Relaxed crystal structures

Zr10In3Sb3 (Fmm2), relaxed in r2SCAN:
{"group": "Fmm2", "cell": {"a": 5.655, "b": 15.908, "c": 15.949}, "sites": [["Zr", "8d", 0.2477, 0, 0], ["Zr", "8c", 0, 0.1782, 0.9001], ["Zr", "8c", 0, 0.3219, 0.5988], ["Zr", "8c", 0, 0.0993, 0.6775], ["Zr", "8c", 0, 0.4005, 0.8233], ["In", "8b", 0.25, 0.25, 0.7498], ["In", "4a", 0, 0, 0.1642], ["Sb", "4a", 0, 0, 0.8364], ["Sb", "8c", 0, 0.3369, 0.0003]]}
